Relaxed structures from a DFT study of one impact of a neutral 25 eV Ar atom on bare Cu(111); incident along the normal, aimed at a point 0.1 Å from the highest Cu atom, on a line that passes 0.10 Å from Cu at the top and 1.36 Å from Cu 2.1 Å below the top

They can include metastable forms, forms that only their symmetry keeps from distorting, and reference structures, such as a clean host or a free molecule. Many lattices were held, and may come from another functional. Learned potentials proposed many of the starting structures, and made any amorphous part.

A slab after an impact (155 Cu atoms), relaxed in r2SCAN with the first 31 atoms held:
155
Lattice="13.0813 5.035 0 -10.9011 8.8113 0 0 0 22.2" pbc="T T F"
Cu 0.727 1.259 2
Cu -1.453 2.518 2
Cu 2.907 2.518 2
Cu -3.634 3.776 2
Cu 0.727 3.776 2
Cu 5.087 3.776 2
Cu 9.448 3.776 2
Cu -5.814 5.035 2
Cu -1.454 5.035 2
Cu 2.907 5.035 2
Cu 7.267 5.035 2
Cu 11.628 5.035 2
Cu -3.634 6.294 2
Cu 0.727 6.294 2
Cu 5.087 6.294 2
Cu 9.448 6.294 2
Cu -5.814 7.552 2
Cu -1.454 7.552 2
Cu 2.907 7.552 2
Cu 7.267 7.553 2
Cu -7.994 8.811 2
Cu -3.634 8.811 2
Cu 0.727 8.811 2
Cu 5.087 8.811 2
Cu -5.814 10.07 2
Cu -1.453 10.07 2
Cu 2.907 10.07 2
Cu -3.634 11.329 2
Cu 0.727 11.329 2
Cu 5.087 11.329 2
Cu 2.907 12.587 2
Cu -0.731 1.259 4.089
Cu -2.911 2.513 4.087
Cu 1.451 2.515 4.084
Cu 5.821 2.52 4.081
Cu -0.724 3.782 4.083
Cu 3.634 3.777 4.081
Cu 7.993 3.782 4.082
Cu -2.905 5.028 4.082
Cu 1.46 5.036 4.083
Cu 5.808 5.033 4.083
Cu 10.18 5.034 4.09
Cu -5.082 6.297 4.081
Cu -0.733 6.297 4.081
Cu 3.634 6.303 4.086
Cu 7.995 6.294 4.083
Cu -7.263 7.546 4.083
Cu 1.453 7.546 4.085
Cu 5.819 7.549 4.088
Cu -2.907 7.553 4.078
Cu -9.443 8.813 4.085
Cu -5.093 8.813 4.08
Cu -0.722 8.817 4.082
Cu 3.634 8.812 4.09
Cu 7.988 8.815 4.086
Cu -7.266 10.075 4.081
Cu -2.905 10.065 4.079
Cu 1.46 10.066 4.087
Cu 5.81 10.064 4.087
Cu -0.731 11.329 4.084
Cu 3.634 11.33 4.09
Cu 1.456 12.58 4.088
Cu 2.18 1.26 6.163
Cu 0 2.52 6.165
Cu 4.356 2.518 6.159
Cu -2.186 3.777 6.162
Cu 2.182 3.786 6.162
Cu 6.543 3.778 6.158
Cu -4.365 5.031 6.159
Cu 0 5.033 6.158
Cu 4.368 5.037 6.162
Cu 8.721 5.037 6.165
Cu -6.546 6.296 6.162
Cu -2.177 6.299 6.155
Cu 2.182 6.299 6.166
Cu 6.537 6.3 6.165
Cu 10.905 6.292 6.185
Cu -8.719 7.55 6.166
Cu -4.358 7.547 6.155
Cu 4.358 7.55 6.177
Cu 8.723 7.547 6.169
Cu 0.004 7.554 6.159
Cu -10.9 8.81 6.171
Cu -6.535 8.816 6.157
Cu -2.186 8.813 6.155
Cu 2.183 8.815 6.176
Cu 6.538 8.811 6.173
Cu -4.36 10.075 6.155
Cu 0.003 10.065 6.163
Cu 4.366 10.063 6.181
Cu -2.174 11.334 6.158
Cu 2.186 11.325 6.177
Cu 0.01 12.585 6.172
Cu 0.726 1.267 8.25
Cu 2.912 2.523 8.239
Cu -3.634 3.774 8.241
Cu 0.724 3.783 8.237
Cu 5.087 3.786 8.235
Cu 9.456 3.784 8.24
Cu -5.816 5.029 8.244
Cu -1.455 5.037 8.232
Cu 2.907 5.037 8.243
Cu 7.274 5.039 8.242
Cu -3.642 6.295 8.23
Cu 0.73 6.305 8.24
Cu -1.454 7.549 8.23
Cu -5.816 7.553 8.23
Cu -7.999 8.812 8.238
Cu -3.629 8.817 8.228
Cu 0.728 8.815 8.249
Cu -5.813 10.07 8.231
Cu -1.452 10.074 8.231
Cu -3.636 11.332 8.231
Cu -1.455 2.514 8.259
Cu 11.641 5.036 8.276
Cu 5.086 6.3 8.254
Cu 9.444 6.299 8.27
Cu 7.257 7.544 8.255
Cu 2.915 7.552 8.27
Cu 5.084 8.816 8.285
Cu 2.905 10.059 8.283
Cu 0.733 11.33 8.257
Cu 5.087 11.325 8.256
Cu 2.915 12.577 8.257
Cu 1.45 2.517 10.322
Cu 5.821 2.521 10.309
Cu -0.726 3.786 10.314
Cu 3.636 3.78 10.317
Cu 7.992 3.781 10.313
Cu -2.908 5.03 10.31
Cu 1.459 5.036 10.316
Cu 5.809 5.035 10.317
Cu -5.084 6.299 10.311
Cu -0.733 6.297 10.311
Cu -7.265 7.549 10.315
Cu 1.447 7.544 10.348
Cu -2.907 7.553 10.306
Cu -9.449 8.813 10.324
Cu -5.093 8.813 10.306
Cu -0.726 8.816 10.313
Cu 7.986 8.817 10.32
Cu -7.266 10.076 10.313
Cu -2.908 10.065 10.308
Cu -0.735 11.328 10.315
Cu -0.732 1.265 10.373
Cu -2.915 2.518 10.368
Cu 10.176 5.035 10.358
Cu 3.632 6.304 10.362
Cu 7.992 6.294 10.371
Cu 5.82 7.549 10.374
Cu 3.633 8.81 10.386
Cu 1.456 10.064 10.372
Cu 5.81 10.068 10.373
Cu 3.631 11.331 10.371
Cu 1.451 12.578 10.371
